Relaxed structures from a DFT study of these cases:
- the open step along [11-2] on the (111) surface of CoSi2; fluorite structure, unreconstructed, terrace ending in a whole Si-Co-Si layer, one layer high, from the vicinal (132) surface with terraces 7.5 Å wide
- the (132) surface of CoSi2; fluorite structure, unreconstructed, terrace ending in a whole Si-Co-Si layer, vicinal to (111)

They can include metastable forms, forms that only their symmetry keeps from distorting, and reference structures, such as a clean host or a free molecule. Many lattices were held, and may come from another functional.

A slab (23 Co and 48 Si atoms), relaxed in PBEsol:
71
Lattice="6.5076 0 0 -2.1692 8.1164 0 0 0 29" pbc="T T F"
Si 1.147 5.469 6.188
Co 3.286 5.184 6.748
Si 2.269 3.216 6.795
Si 4.312 7.215 6.823
Si 3.245 0.847 7.397
Si -1.058 4.886 7.392
Co -0.003 6.959 7.354
Co 5.408 0.636 8.074
Si -0.02 2.633 8.052
Si 2.194 6.678 8.123
Si 1.081 0.283 8.805
Co 2.136 2.313 8.838
Si 3.253 4.354 8.861
Si 4.315 2.034 9.537
Co -1.081 4.059 9.545
Si -0.014 6.095 9.491
Si 1.077 3.776 10.247
Co 2.155 5.818 10.241
Si 3.25 7.847 10.203
Co -1.096 7.527 10.932
Si 2.163 1.441 10.961
Si 4.33 5.509 10.954
Co 4.336 1.147 11.652
Si 5.421 3.184 11.664
Si 1.072 7.244 11.67
Si -0.002 0.863 12.368
Co 1.087 2.895 12.378
Si 2.162 4.937 12.371
Si 3.255 2.607 13.074
Co 4.335 4.633 13.077
Si -1.088 6.67 13.073
Si 4.34 0.287 13.785
Si -0.004 4.349 13.787
Co 1.078 6.378 13.801
Co 0 0 14.5
Si 1.086 2.028 14.508
Si 3.253 6.088 14.492
Co 3.261 1.739 15.199
Si 4.342 3.768 15.213
Si -0.001 7.83 15.215
Si 5.426 1.446 15.927
Co 0.003 3.483 15.923
Si 1.083 5.51 15.926
Si 2.177 3.179 16.629
Co 3.252 5.221 16.622
Si 4.34 7.253 16.632
Si 3.267 0.872 17.33
Si -1.083 4.933 17.336
Co 0.002 6.969 17.348
Si 0.009 2.607 18.046
Si 2.175 6.676 18.039
Co 5.435 0.59 18.068
Si 1.088 0.269 18.797
Co 2.184 2.299 18.759
Si 3.262 4.34 18.753
Si 4.352 2.021 19.509
Co 5.419 4.057 19.455
Si 0.024 6.082 19.463
Si 1.086 3.762 20.139
Co 2.202 5.804 20.162
Si 3.257 7.833 20.195
Si 2.144 1.438 20.877
Si 4.359 5.484 20.948
Co -1.07 7.481 20.926
Co 4.341 1.158 21.646
Si 5.396 3.231 21.608
Si 1.093 7.27 21.603
Si 0.026 0.901 22.177
Si 2.07 4.9 22.205
Co 1.052 2.932 22.252
Si 3.191 2.647 22.812

A slab (16 Co and 34 Si atoms), relaxed in PBEsol:
50
Lattice="6.5076 0 0 -2.1692 8.1164 0 0 0 24.1" pbc="T T F"
Si 1.703 3.396 6.246
Si 2.856 1.147 6.825
Co 3.854 3.131 6.783
Si 4.881 5.158 6.877
Si -0.499 2.825 7.438
Co 0.562 4.893 7.416
Si 1.632 6.912 7.443
Si 0.534 0.586 8.096
Co 3.799 6.699 8.119
Si 2.759 4.627 8.156
Si -0.53 6.353 8.841
Co 2.686 0.264 8.878
Si 3.806 2.301 8.898
Co -0.533 2.007 9.593
Si 0.538 4.041 9.553
Si 2.698 8.103 9.566
Si 1.628 1.737 10.276
Co 2.712 3.768 10.27
Si 3.798 5.803 10.253
Si 4.883 3.476 10.986
Co -0.546 5.498 10.973
Si 0.537 7.526 11.007
Si 5.963 1.155 11.716
Si 1.628 5.206 11.69
Co 2.71 7.234 11.684
Co 1.628 0.882 12.416
Si 2.711 2.91 12.41
Si -1.624 6.961 12.384
Si 3.801 0.59 13.093
Co 4.885 2.619 13.127
Si -0.545 4.64 13.114
Si 0.541 2.314 13.847
Co 1.627 4.348 13.83
Si 2.711 6.38 13.824
Si 1.64 0.014 14.534
Si 3.801 4.075 14.547
Co 4.871 6.109 14.507
Si 0.532 5.816 15.202
Co 1.652 7.852 15.222
Si 4.868 1.764 15.259
Si 1.58 3.489 15.944
Co 0.539 1.418 15.981
Si 3.804 7.53 16.004
Si 2.706 1.204 16.657
Co 3.777 3.224 16.684
Si 4.837 5.291 16.662
Si -0.543 2.958 17.223
Co 0.484 4.985 17.317
Si 1.483 6.97 17.275
Si 2.635 4.72 17.854

A slab (23 Co and 46 Si atoms), relaxed in PBEsol:
69
Lattice="6.5076 0 0 -2.1692 8.1164 0 0 0 27.6" pbc="T T F"
Co 3.263 5.204 6.038
Si 2.223 3.204 6.067
Si 4.362 7.218 6.162
Si 3.234 0.912 6.728
Si -1.123 4.956 6.74
Co 0.035 6.946 6.679
Si -0.01 2.621 7.306
Co 5.419 0.63 7.353
Si 2.184 6.645 7.409
Si 1.114 0.288 8.1
Si 3.242 4.357 8.134
Co 2.124 2.347 8.165
Si 4.31 2.023 8.829
Co 5.427 4.042 8.809
Si 0.01 6.083 8.796
Co 2.166 5.809 9.549
Si 3.254 7.835 9.478
Si 1.069 3.772 9.582
Si 4.344 5.502 10.239
Co -1.089 7.521 10.217
Si 2.164 1.444 10.268
Co 4.348 1.138 10.944
Si 5.431 3.175 10.95
Si 1.076 7.245 10.966
Si 0.005 0.852 11.668
Co 1.084 2.886 11.704
Si 2.163 4.927 11.671
Si 3.261 2.596 12.371
Co 4.345 4.622 12.358
Si -1.087 6.671 12.371
Si 4.34 0.287 13.087
Si -0.004 4.345 13.095
Co 1.079 6.374 13.098
Co 0 0 13.8
Si 1.079 2.03 13.828
Si 3.259 6.086 13.772
Co 3.259 1.742 14.502
Si 4.343 3.771 14.505
Si -0.001 7.829 14.513
Si 5.425 1.445 15.229
Co -0.006 3.494 15.242
Si 1.077 5.52 15.229
Si 2.175 3.19 15.929
Co 3.254 5.231 15.896
Si 4.334 7.264 15.932
Si 3.262 0.871 16.634
Si -1.093 4.941 16.65
Co -0.009 6.979 16.656
Si 2.175 6.672 17.332
Co 5.427 0.595 17.383
Si -0.005 2.615 17.361
Si 3.269 4.345 18.018
Si 1.085 0.281 18.122
Co 2.172 2.308 18.051
Si 4.329 2.034 18.804
Co -1.088 4.075 18.791
Si 0.028 6.093 18.771
Co 2.215 5.769 19.435
Si 1.097 3.759 19.466
Si 3.224 7.828 19.5
Si 2.154 1.472 20.191
Co -1.08 7.486 20.247
Si 4.348 5.495 20.294
Co 4.304 1.171 20.921
Si 5.461 3.16 20.86
Si 1.105 7.205 20.872
Si -0.024 0.898 21.438
Si 2.115 4.913 21.533
Co 1.076 2.913 21.562

A slab (17 Co and 34 Si atoms), relaxed in PBEsol:
51
Lattice="6.5076 0 0 -2.1692 8.1164 0 0 0 23.4" pbc="T T F"
Si 1.158 0.282 6.116
Co 2.191 2.285 6.083
Si 3.281 4.301 6.209
Co -1.045 4.033 6.725
Si 4.316 2.032 6.779
Si -0.006 6.11 6.767
Si 3.246 7.843 7.338
Si 1.111 3.743 7.439
Co 2.181 5.839 7.411
Si 4.375 5.496 8.134
Si 2.16 1.451 8.178
Co -1.124 7.549 8.207
Si 5.432 3.176 8.839
Co 4.338 1.137 8.865
Si 1.06 7.235 8.866
Si 2.172 4.936 9.535
Si -0.011 0.88 9.592
Co 1.086 2.916 9.578
Si 3.257 2.61 10.27
Co 4.343 4.622 10.252
Si -1.081 6.654 10.307
Si 4.338 0.284 11.002
Si -0.002 4.347 10.998
Co 1.096 6.365 10.997
Co 0 0 11.7
Si 1.071 2.043 11.705
Si 3.267 6.073 11.695
Co 3.242 1.751 12.403
Si 4.34 3.77 12.402
Si 0 7.832 12.398
Si 5.419 1.462 13.093
Co -0.004 3.494 13.148
Si 1.081 5.507 13.13
Co 3.253 5.2 13.822
Si 4.349 7.236 13.808
Si 2.166 3.18 13.865
Si 3.278 0.881 14.534
Co 0 6.979 14.535
Si -1.094 4.941 14.561
Co 5.463 0.568 15.193
Si 2.179 6.665 15.222
Si -0.036 2.62 15.266
Co 2.157 2.277 15.989
Si 3.228 4.373 15.961
Si 1.092 0.273 16.062
Si 4.345 2.006 16.633
Si 0.022 6.085 16.621
Co 5.384 4.084 16.675
Si 1.057 3.815 17.191
Co 2.147 5.831 17.317
Si 3.18 7.834 17.284

A slab (24 Co and 46 Si atoms), relaxed in PBEsol:
70
Lattice="6.5076 0 0 -2.1692 8.1164 0 0 0 28.3" pbc="T T F"
Co 1.646 4.309 6.134
Si 2.731 6.257 6.197
Co -1.586 6.029 6.727
Si 3.801 4.045 6.75
Si -0.537 8.077 6.834
Si 4.863 1.744 7.411
Si 0.555 5.767 7.439
Co 1.649 7.828 7.379
Co 0.526 1.496 8.049
Si 3.834 7.534 8.089
Si 1.629 3.474 8.176
Si 2.717 1.168 8.808
Si 4.894 5.212 8.847
Co 3.799 3.19 8.88
Si -0.537 2.901 9.545
Si 1.625 6.966 9.508
Co 0.551 4.938 9.584
Si 0.549 0.606 10.194
Co 3.794 6.694 10.214
Si 2.721 4.656 10.264
Co 2.708 0.293 10.935
Si 3.81 2.313 10.988
Si -0.552 6.397 10.962
Si 4.878 0.001 11.666
Co -0.518 2.012 11.666
Si 0.55 4.054 11.691
Si 1.641 1.737 12.378
Co 2.726 3.77 12.388
Si 3.792 5.815 12.363
Si 4.891 3.469 13.085
Co -0.553 5.509 13.081
Si 0.54 7.54 13.077
Si 5.97 1.154 13.8
Si 1.622 5.219 13.788
Co 2.703 7.248 13.795
Co 1.635 0.869 14.505
Si 2.717 2.897 14.512
Si -1.631 6.963 14.5
Si 3.798 0.577 15.223
Co 4.892 2.608 15.219
Si -0.553 4.647 15.215
Si 0.547 2.302 15.937
Co 1.613 4.346 15.912
Si 2.697 6.379 15.922
Si 3.789 4.063 16.609
Co 4.857 6.104 16.634
Si -0.54 8.115 16.634
Si 4.89 1.72 17.338
Si 0.528 5.803 17.312
Co 1.63 7.824 17.365
Si 1.617 3.461 18.036
Co 0.544 1.422 18.086
Si 3.789 7.51 18.106
Co 3.788 3.178 18.716
Si 2.713 1.15 18.792
Si 4.876 5.215 18.755
Co 0.539 4.926 19.42
Si -0.556 2.904 19.453
Si 1.621 6.948 19.492
Si 2.709 4.643 20.124
Si 0.504 0.583 20.211
Co 3.813 6.621 20.251
Co 2.689 0.289 20.921
Si 3.783 2.349 20.861
Si -0.525 6.372 20.889
Si 4.875 0.04 21.466
Si 0.537 4.071 21.55
Co 5.925 2.087 21.573
Si 1.608 1.859 22.103
Co 2.693 3.808 22.166

A slab (18 Co and 34 Si atoms), relaxed in PBEsol:
52
Lattice="6.5076 0 0 -2.1692 8.1164 0 0 0 24.1" pbc="T T F"
Co 0.555 1.403 6.166
Si 1.648 3.346 6.235
Si 2.714 1.127 6.783
Co 3.841 3.114 6.76
Si 4.894 5.157 6.872
Co 0.575 4.918 7.425
Si 1.613 6.957 7.443
Si -0.529 2.862 7.475
Si 2.756 4.617 8.126
Co 3.783 6.692 8.089
Si 0.535 0.564 8.207
Si -0.535 6.373 8.838
Co 2.7 0.278 8.916
Si 3.803 2.297 8.877
Co 5.962 2.029 9.618
Si 0.543 4.052 9.551
Si 2.708 8.109 9.562
Si 3.802 5.807 10.231
Si 1.627 1.75 10.291
Co 2.714 3.775 10.251
Si 4.871 3.489 10.998
Co -0.543 5.501 10.965
Si 0.544 7.53 11.021
Si 5.958 1.154 11.728
Si 1.628 5.206 11.694
Co 2.722 7.231 11.679
Co 1.617 0.886 12.421
Si 2.711 2.911 12.406
Si -1.62 6.963 12.372
Si 3.795 0.586 13.079
Co 4.882 2.615 13.135
Si -0.532 4.628 13.102
Co 1.625 4.341 13.849
Si 2.712 6.366 13.809
Si 0.536 2.309 13.869
Si 1.63 0.008 14.538
Si 3.795 4.064 14.549
Co -1.624 6.087 14.482
Si 0.536 5.819 15.223
Co 1.638 7.838 15.184
Si 4.873 1.744 15.262
Si 3.803 7.552 15.893
Co 0.556 1.424 16.011
Si 1.583 3.499 15.974
Si 4.867 5.254 16.625
Si 2.726 1.159 16.657
Co 3.763 3.199 16.675
Si -0.556 2.959 17.228
Co 0.498 5.003 17.34
Si 1.624 6.99 17.317
Si 2.69 4.771 17.865
Co 3.783 6.714 17.934
